Relaxed structures: I222 Ag2BaSnSe4(001) on P63mc AlN(11-20)

1 cell of Ag2BaSnSe4(001) on 2 of AlN(11-20), with [010] along [1-101]; the film is strained by +4.7% and −4.4% in the plane and +0.3% along its normal. The learned potential PET-MAD placed the film on the substrate, for up to three pairs of terminations. DFT then relaxed up to 6 Å on each side of the interface, with the rest of the substrate held and the rest of the film rigid, and the same atoms of each slab alone.

The interface (12 Ag, 48 Al, 6 Ba, 48 N, 24 Se and 6 Sn atoms), relaxed in r2SCAN+rVV10:
144
Lattice="4.9718 5.3721 0 -4.9718 5.3721 0 0 0 56" pbc="T T F"
N 0.623 4.478 6.804
N -1.865 6.269 6.803
N 3.107 6.269 6.803
N 0.623 9.85 6.804
Al -0.102 0.734 6.974
Al -2.587 4.64 6.971
Al 2.385 4.64 6.971
Al -0.103 6.106 6.974
N 0.591 1.79 8.324
N -1.895 3.582 8.322
Al 0.001 3.568 8.285
N 3.077 3.582 8.322
Al -2.484 7.176 8.286
N 0.591 7.162 8.324
Al 2.488 7.176 8.286
Al 0.001 8.94 8.285
Al -0.009 0.891 9.898
Al -2.494 4.482 9.897
N 0.577 4.468 9.879
Al 2.478 4.482 9.897
N -1.909 6.277 9.879
Al -0.009 6.263 9.898
N 3.063 6.277 9.879
N 0.577 9.84 9.879
N 0.582 1.79 11.432
N -1.904 3.582 11.431
Al -0.009 3.579 11.433
N 3.068 3.582 11.431
Al -2.494 7.166 11.434
N 0.582 7.162 11.432
Al 2.477 7.166 11.434
Al -0.009 8.951 11.433
Al -0.008 0.895 12.98
Al -2.494 4.477 12.98
N 0.58 4.477 12.98
Al 2.478 4.477 12.98
N -1.906 6.267 12.98
Al -0.008 6.267 12.98
N 3.066 6.267 12.98
N 0.58 9.849 12.98
N 0.58 1.791 14.531
N -1.906 3.581 14.531
Al -0.008 3.581 14.531
N 3.066 3.581 14.531
Al -2.494 7.163 14.531
N 0.58 7.163 14.531
Al 2.478 7.163 14.531
Al -0.008 8.954 14.531
Al -0.008 0.895 16.082
Al -2.494 4.477 16.082
N 0.58 4.477 16.082
Al 2.478 4.477 16.082
N -1.906 6.267 16.082
Al -0.008 6.267 16.082
N 3.066 6.267 16.082
N 0.58 9.849 16.082
N 0.58 1.791 17.632
N -1.906 3.581 17.632
Al -0.008 3.581 17.632
N 3.066 3.581 17.632
Al -2.494 7.163 17.632
N 0.58 7.163 17.632
Al 2.478 7.163 17.632
Al -0.008 8.954 17.632
Al -0.012 0.896 19.175
Al -2.49 4.477 19.193
N 0.584 4.478 19.184
Al 2.481 4.474 19.2
N -1.905 6.269 19.187
Al -0.008 6.268 19.18
N 3.064 6.265 19.185
N 0.581 9.85 19.18
N 0.578 1.787 20.709
Al -0.004 3.576 20.718
Al -2.5 7.158 20.741
N 0.578 7.163 20.723
Al 2.476 7.162 20.737
Al -0.007 8.951 20.711
N -1.905 3.588 20.757
N 3.064 3.584 20.785
Al -0.009 0.91 22.292
Al -2.487 4.479 22.349
N 0.592 4.498 22.29
N -1.891 6.261 22.293
Al -0.003 6.269 22.297
N 3.075 6.255 22.283
N 0.585 9.868 22.273
Al 2.474 4.492 22.361
Al -0.133 3.451 23.62
Al -0.06 8.816 23.611
N 0.61 1.857 23.714
N 0.651 7.199 23.748
Al -2.574 7.166 23.779
Al 2.481 7.213 23.782
N -1.904 3.592 23.885
N 3.112 3.558 23.943
Se 3.143 6.229 25.909
Ag 0.447 6.321 25.941
Se -2.132 6.472 26.013
Sn 2.902 3.7 26.237
Ba -2.11 3.657 27.044
Se 0.936 3.719 27.926
Se -0.157 9.043 27.992
Ag 0.415 1.033 28.663
Ag 0.397 6.379 28.769
Se -2.082 5.851 29.624
Se 2.889 6.871 29.623
Sn -2.095 3.676 30.927
Ba 2.878 3.675 30.949
Ag 0.39 0.986 32.426
Se -0.067 3.59 32.434
Se 0.85 9.127 32.435
Ag 0.392 6.364 33.621
Se 2.891 5.812 33.718
Se -2.108 6.909 33.721
Ba -2.094 3.675 35.138
Sn 2.877 3.676 35.115
Se 0.85 3.756 36.623
Ag 0.39 6.358 36.614
Se -0.067 8.962 36.622
Ag 0.392 0.992 37.809
Se -2.081 5.812 37.907
Se 2.864 6.909 37.909
Sn -2.095 3.676 39.304
Ba 2.878 3.675 39.326
Ag 0.39 0.986 40.802
Se -0.067 3.59 40.81
Se 0.85 9.127 40.811
Ag 0.392 6.364 41.997
Se 2.891 5.812 42.095
Se -2.108 6.909 42.097
Ba -2.094 3.675 43.514
Sn 2.877 3.676 43.492
Se 0.834 3.709 44.972
Se -0.05 9.007 44.972
Ag 0.386 6.357 45.072
Ag 0.394 0.989 45.995
Se -2.04 5.79 46.338
Se 2.829 6.931 46.327
Ba 2.879 3.679 47.543
Sn -2.088 3.671 47.823
Ag 0.398 0.986 48.955
Se 0.027 3.457 49.207
Se 0.763 9.263 49.2

The strained slab of I222 Ag2BaSnSe4(001) alone (12 Ag, 6 Ba, 24 Se and 6 Sn atoms), relaxed in r2SCAN+rVV10:
48
Lattice="4.9718 5.3721 0 -4.9718 5.3721 0 0 0 38.4" pbc="T T F"
Se 2.81 5.9 7.284
Se -2.065 6.853 7.279
Ag 0.373 6.376 7.444
Sn 2.859 3.689 8.553
Ba -2.116 3.689 8.803
Se 0.848 3.713 10.123
Se -0.106 9.041 10.128
Ag 0.372 6.376 10.347
Ag 0.371 1.013 11.293
Se -2.09 5.831 11.472
Se 2.83 6.928 11.477
Sn -2.117 3.696 12.851
Ba 2.856 3.695 12.873
Ag 0.368 1.006 14.349
Se -0.089 3.61 14.357
Se 0.828 9.148 14.358
Ag 0.37 6.384 15.544
Se 2.869 5.832 15.642
Se -2.13 6.929 15.644
Sn 2.855 3.696 17.039
Ba -2.116 3.695 17.061
Se 0.828 3.776 18.546
Ag 0.368 6.378 18.537
Se -0.089 8.983 18.546
Ag 0.37 1.012 19.732
Se -2.103 5.832 19.83
Se 2.842 6.929 19.832
Sn -2.117 3.696 21.227
Ba 2.856 3.695 21.249
Ag 0.368 1.006 22.725
Se -0.089 3.61 22.734
Se 0.828 9.148 22.734
Ag 0.37 6.384 23.921
Se 2.869 5.832 24.018
Se -2.13 6.929 24.02
Ba -2.116 3.695 25.437
Sn 2.855 3.696 25.415
Se 0.812 3.729 26.896
Se -0.072 9.028 26.895
Ag 0.364 6.377 26.996
Ag 0.372 1.009 27.918
Se -2.062 5.81 28.261
Se 2.807 6.951 28.251
Ba 2.857 3.699 29.466
Sn -2.111 3.691 29.746
Ag 0.375 1.006 30.878
Se 0.005 3.477 31.13
Se 0.74 9.283 31.123
